Relaxed structures: Fm-3m NiSi2(110) on I4/mmm Ba2HfS4(001)

6 cells of NiSi2(110) on 5 of Ba2HfS4(001), with [1-10] along [2-10]; the film is strained by +2.4% and −3.5% in the plane and +0.4% along its normal. The learned potential PET-MAD placed the film on the substrate, for up to three pairs of terminations. DFT then relaxed up to 6 Å on each side of the interface, with the rest of the substrate held and the rest of the film rigid, and the same atoms of each slab alone.

The interface (30 Ba, 15 Hf, 42 Ni, 60 S and 84 Si atoms), relaxed in r2SCAN+rVV10:
231
Lattice="4.9221 9.8442 0 -9.8442 4.9221 0 0 0 50.4" pbc="T T F"
S -4.925 4.919 7.67
S -0.003 4.919 7.67
S -4.925 9.841 7.67
S -0.003 9.841 7.67
S 4.919 9.841 7.67
Ba -2.458 2.459 8.089
Ba -7.38 7.381 8.089
Ba -2.458 7.381 8.089
Ba 2.464 7.381 8.089
Ba -2.458 12.303 8.089
S -4.918 2.459 10.23
S 0.004 2.459 10.23
S -7.382 4.919 10.229
Hf -4.921 4.92 10.189
S -2.46 4.919 10.229
Hf 0.001 4.92 10.189
S -4.918 7.381 10.23
S 0.004 7.381 10.23
S -7.382 9.841 10.229
Hf -4.921 9.842 10.189
S -2.46 9.841 10.229
Hf 0.001 9.842 10.189
S 2.462 9.841 10.229
S -4.918 12.303 10.23
Hf -4.921 14.764 10.189
Ba -2.461 2.461 12.464
Ba -7.383 7.383 12.464
Ba -2.461 7.383 12.464
Ba 2.461 7.383 12.464
Ba -2.461 12.305 12.464
S 0 0 12.782
S -4.922 4.922 12.782
S 0 4.922 12.782
S -4.922 9.844 12.782
S 0 9.844 12.782
S -2.461 2.461 15.538
S -7.383 7.383 15.538
S -2.461 7.383 15.538
S 2.461 7.383 15.538
S -2.461 12.305 15.538
Ba 0 0 15.857
Ba -4.922 4.922 15.857
Ba 0 4.922 15.857
Ba -4.922 9.844 15.857
Ba 0 9.844 15.857
S -4.922 2.461 18.094
Hf -2.461 2.461 18.094
S 0 2.461 18.094
S -7.383 4.922 18.094
S -2.461 4.922 18.094
S 2.461 4.922 18.094
Hf -7.383 7.383 18.094
S -4.922 7.383 18.094
Hf -2.461 7.383 18.094
S 0 7.383 18.094
Hf 2.461 7.383 18.094
S -2.461 9.844 18.094
S 2.461 9.844 18.094
S -4.922 12.305 18.094
Hf -2.461 12.305 18.094
Ba 0 0 20.332
Ba -4.922 4.922 20.332
Ba 0 4.922 20.332
Ba -4.922 9.844 20.332
Ba 0 9.844 20.332
S -2.461 2.461 20.651
S -7.383 7.383 20.651
S -2.461 7.383 20.651
S 2.461 7.383 20.651
S -2.461 12.305 20.651
S 0 0 23.407
S -4.922 4.922 23.407
S 0 4.922 23.407
S -4.922 9.844 23.407
S 0 9.844 23.407
Ba -2.461 2.461 23.725
Ba -7.383 7.383 23.725
Ba -2.461 7.383 23.725
Ba 2.461 7.383 23.725
Ba -2.461 12.305 23.725
Hf 0 4.921 25.82
S -7.377 4.93 25.868
S -2.443 9.84 25.918
Hf 0.011 9.849 25.928
S 2.459 9.828 25.9
S -4.927 12.297 25.87
S -4.895 2.462 25.966
S -0.012 2.493 25.974
Hf -4.931 4.921 25.957
S -4.921 7.394 25.97
Hf -4.907 9.854 26.021
Hf -4.917 14.761 25.961
S -2.433 4.94 26.136
S 2.435 4.912 26.14
S 0.025 7.35 26.094
Ba -2.504 7.496 28.208
Ba -2.515 12.388 28.189
Ba -2.402 2.325 28.251
Ba -7.451 7.304 28.253
Ba 2.639 7.423 28.27
S -4.918 14.745 28.39
S -5.089 4.973 28.493
S 0.052 9.844 28.484
S -4.745 9.97 28.552
S 0.003 4.601 29.037
Si 0.128 9.983 30.845
Si -5.537 4.606 30.876
Si 1.056 5.446 30.982
Ni -4.342 10.174 31.13
Ni -1.096 4.39 31.199
Si -6.557 9.17 31.243
Si -0.559 2.034 31.315
Si -3.355 3.48 31.317
Si -8.108 5.85 31.306
Si -1.552 6.732 31.343
Si -3.872 7.817 31.312
Si 2.651 8.753 31.323
Si -2.072 11.094 31.318
Si -4.884 12.546 31.265
Ni -6.003 6.892 31.395
Ni 0.56 7.688 31.357
Ni 2.167 11.036 31.405
Ni -2.676 13.392 31.381
Si -5.56 10.769 33.021
Si 0.108 3.822 33.067
Si -2.273 4.999 33.1
Si -3.182 9.578 33.07
Ni 2.182 4.847 33.247
Si -4.817 6.274 33.196
Si 1.74 7.116 33.194
Si -7.209 7.498 33.196
Si -0.618 8.32 33.183
Si 3.382 10.41 33.204
Si 0.948 11.597 33.194
Si -1.491 12.829 33.201
Si -3.899 14.018 33.18
Ni 0.569 1.533 33.319
Ni -4.359 4.027 33.345
Ni -2.723 7.293 33.294
Ni 3.84 8.129 33.291
Ni -1.11 10.559 33.362
Si -0.659 2.161 35.127
Si -3.154 3.402 35.138
Ni -1.081 4.427 35.093
Si -5.583 4.632 35.135
Si 0.992 5.437 35.095
Si -8.079 5.872 35.145
Si -1.515 6.702 35.121
Si -3.941 7.897 35.116
Si 2.627 8.711 35.125
Si -6.466 9.163 35.106
Si 0.117 9.961 35.142
Ni -4.394 10.166 35.069
Si -2.316 11.189 35.14
Si -4.8 12.435 35.125
Ni -6.02 6.9 35.159
Ni 0.56 7.7 35.169
Ni 2.191 10.979 35.158
Ni -2.731 13.456 35.161
Ni 0.548 1.556 37.029
Si 0.111 3.826 37.029
Ni -4.374 4.017 37.029
Ni 2.188 4.837 37.029
Si -2.297 5.029 37.029
Si -4.812 6.287 37.029
Si 1.751 7.108 37.029
Ni -2.734 7.298 37.029
Si -7.219 7.491 37.029
Ni 3.829 8.119 37.029
Si -0.656 8.311 37.029
Si -3.171 9.569 37.029
Si 3.392 10.389 37.029
Ni -1.093 10.58 37.029
Si -5.578 10.772 37.029
Si 0.985 11.592 37.029
Si -1.53 12.85 37.029
Si -3.938 14.053 37.029
Si -0.67 2.167 38.911
Si -3.154 3.41 38.912
Ni -1.092 4.429 38.914
Si -5.592 4.629 38.911
Si 0.971 5.449 38.911
Si -8.076 5.871 38.912
Si -1.514 6.691 38.912
Ni -6.014 6.89 38.914
Ni 0.548 7.71 38.914
Si -3.951 7.91 38.911
Si 2.612 8.73 38.911
Si -6.436 9.152 38.912
Si 0.127 9.973 38.912
Ni -4.374 10.171 38.914
Ni 2.189 10.992 38.914
Si -2.31 11.191 38.911
Si -4.795 12.434 38.912
Ni -2.733 13.453 38.914
Ni 0.548 1.561 40.712
Ni -4.374 4.022 40.712
Ni 2.189 4.842 40.712
Ni -2.733 7.303 40.712
Ni 3.83 8.123 40.712
Ni -1.092 10.585 40.712
Si 0.118 3.828 40.866
Si -2.302 5.037 40.867
Si -4.805 6.289 40.866
Si 1.758 7.109 40.866
Si -7.224 7.498 40.867
Si -0.661 8.319 40.867
Si -3.164 9.57 40.866
Si 3.399 10.391 40.866
Si -5.583 10.78 40.867
Si 0.98 11.6 40.867
Si -1.523 12.852 40.866
Si -3.942 14.061 40.867
Ni -1.09 4.437 42.66
Ni -6.012 6.899 42.66
Ni 0.551 7.719 42.66
Ni -4.371 10.18 42.66
Ni 2.191 11 42.66
Ni -2.731 13.461 42.66
Si -0.57 2.124 42.766
Si -3.251 3.467 42.769
Si -5.493 4.585 42.766
Si 1.07 5.406 42.766
Si -8.173 5.928 42.769
Si -1.61 6.748 42.769
Si -3.852 7.867 42.766
Si 2.711 8.687 42.766
Si -6.532 9.209 42.769
Si 0.031 10.03 42.769
Si -2.211 11.148 42.766
Si -4.891 12.491 42.769

The strained slab of Fm-3m NiSi2(110) alone (42 Ni and 84 Si atoms), relaxed in r2SCAN+rVV10:
126
Lattice="4.9221 9.8442 0 -9.8442 4.9221 0 0 0 25.6" pbc="T T F"
Si -0.554 2.117 7.047
Si -3.249 3.465 7.047
Si -5.476 4.577 7.047
Si 1.087 5.398 7.047
Si -8.171 5.925 7.047
Si -1.608 6.746 7.047
Si -3.836 7.859 7.047
Si 2.727 8.68 7.047
Si -6.53 9.207 7.047
Si 0.032 10.027 7.047
Si -2.195 11.14 7.047
Si -4.89 12.488 7.047
Ni -1.081 4.431 7.141
Ni -6.003 6.892 7.141
Ni 0.56 7.713 7.141
Ni -4.363 10.174 7.141
Ni 2.2 10.994 7.141
Ni -2.722 13.455 7.141
Si 0.123 3.828 8.945
Si -2.286 5.032 8.945
Si -4.799 6.289 8.945
Si 1.763 7.109 8.945
Si -7.208 7.494 8.945
Si -0.645 8.314 8.945
Si -3.159 9.57 8.945
Si 3.404 10.391 8.945
Si -5.567 10.775 8.945
Si 0.996 11.595 8.945
Si -1.518 12.852 8.945
Si -3.927 14.056 8.945
Ni 0.559 1.559 9.088
Ni -4.363 4.02 9.088
Ni 2.2 4.841 9.088
Ni -2.722 7.302 9.088
Ni 3.841 8.122 9.088
Ni -1.081 10.583 9.088
Si -0.652 2.163 10.912
Si -3.153 3.413 10.912
Ni -1.082 4.429 10.898
Si -5.574 4.624 10.912
Si 0.989 5.444 10.912
Si -8.075 5.875 10.912
Si -1.512 6.695 10.912
Ni -6.004 6.89 10.898
Ni 0.559 7.71 10.898
Si -3.933 7.905 10.912
Si 2.63 8.726 10.912
Si -6.434 9.156 10.912
Si 0.129 9.976 10.912
Ni -4.363 10.171 10.898
Ni 2.2 10.992 10.897
Si -2.292 11.187 10.912
Si -4.794 12.437 10.912
Ni -2.723 13.453 10.897
Ni 0.559 1.556 12.802
Si 0.121 3.827 12.802
Ni -4.363 4.018 12.802
Ni 2.199 4.838 12.802
Si -2.286 5.03 12.803
Si -4.801 6.288 12.802
Si 1.762 7.108 12.802
Ni -2.723 7.299 12.802
Si -7.208 7.491 12.803
Ni 3.84 8.119 12.802
Si -0.645 8.312 12.803
Si -3.16 9.569 12.802
Si 3.403 10.39 12.802
Ni -1.082 10.58 12.802
Si -5.567 10.773 12.803
Si 0.995 11.593 12.803
Si -1.519 12.851 12.802
Si -3.927 14.054 12.803
Si -0.659 2.168 14.685
Si -3.143 3.41 14.686
Ni -1.081 4.43 14.688
Si -5.581 4.629 14.685
Si 0.982 5.449 14.685
Si -8.066 5.872 14.686
Si -1.503 6.692 14.686
Ni -6.004 6.891 14.688
Ni 0.559 7.711 14.688
Si -3.94 7.911 14.685
Si 2.623 8.731 14.685
Si -6.425 9.153 14.686
Si 0.138 9.973 14.686
Ni -4.363 10.172 14.688
Ni 2.2 10.992 14.688
Si -2.3 11.192 14.685
Si -4.784 12.434 14.686
Ni -2.722 13.454 14.688
Ni 0.559 1.561 16.486
Ni -4.363 4.022 16.486
Ni 2.2 4.843 16.486
Ni -2.722 7.304 16.486
Ni 3.841 8.124 16.486
Ni -1.081 10.585 16.486
Si 0.129 3.829 16.64
Si -2.291 5.038 16.64
Si -4.794 6.29 16.64
Si 1.769 7.11 16.64
Si -7.213 7.499 16.64
Si -0.65 8.319 16.64
Si -3.153 9.571 16.64
Si 3.41 10.391 16.64
Si -5.572 10.78 16.64
Si 0.991 11.601 16.64
Si -1.512 12.853 16.64
Si -3.931 14.062 16.64
Ni -1.079 4.438 18.434
Ni -6.001 6.899 18.434
Ni 0.562 7.719 18.434
Ni -4.361 10.181 18.434
Ni 2.202 11.001 18.434
Ni -2.72 13.462 18.434
Si -0.56 2.125 18.54
Si -3.24 3.468 18.543
Si -5.482 4.586 18.54
Si 1.081 5.406 18.54
Si -8.162 5.929 18.543
Si -1.599 6.749 18.543
Si -3.841 7.868 18.54
Si 2.722 8.688 18.54
Si -6.521 9.21 18.543
Si 0.042 10.03 18.543
Si -2.2 11.149 18.54
Si -4.88 12.492 18.543
